Relaxed surfaces of InAl3P4 (P-43m)

Miller indices refer to the conventional cell with roughly a = 5.6 Å. A slab's termination, or an adsorbate's site, needn't be the most stable one. Unless it was free, the lattice is the bulk crystal's, which may come from another functional.

A (210) slab (15 Al, 5 In and 20 P atoms), relaxed in r2SCAN with the first 18 atoms held:
40
Lattice="5.5803 0 0 0 12.4779 0 0 0 28.0657" pbc="T T F"
P 4.124 0.542 11.51
P 1.456 6.835 11.62
In 0 2.496 12.161
Al 2.79 8.735 12.161
P 1.456 10.634 12.703
P 4.124 4.45 12.812
Al 2.79 0 13.409
Al 0 6.239 13.409
P 4.124 8.028 14.005
P 1.456 1.844 14.115
Al 2.79 3.743 14.657
In 0 9.982 14.657
P 1.456 5.642 15.198
P 4.124 11.936 15.308
Al 0 1.248 15.905
Al 2.79 7.487 15.905
P 4.124 3.037 16.501
P 1.456 9.331 16.611
P 3.804 2.076 7.723
In 5.49 0.434 8.097
Al 5.073 3.658 8.913
P 3.906 5.611 8.88
P 1.579 11.583 9.121
Al 2.692 1.158 9.693
In 5.207 7.403 10.012
P 1.419 3.153 10.153
P 3.988 9.511 10.25
Al 2.784 5.01 10.879
Al 5.553 11.131 10.918
In 0.03 4.934 17.236
Al 2.804 11.388 17.186
P 1.228 0.554 17.827
P 4.047 6.929 17.829
Al 2.383 2.508 17.98
Al 5.475 8.819 18.387
Al 2.699 9.085 19.022
P 4.219 10.717 18.997
Al 2.24 6.213 19.194
P 1.343 4.126 19.288
P 1.157 7.965 20.226
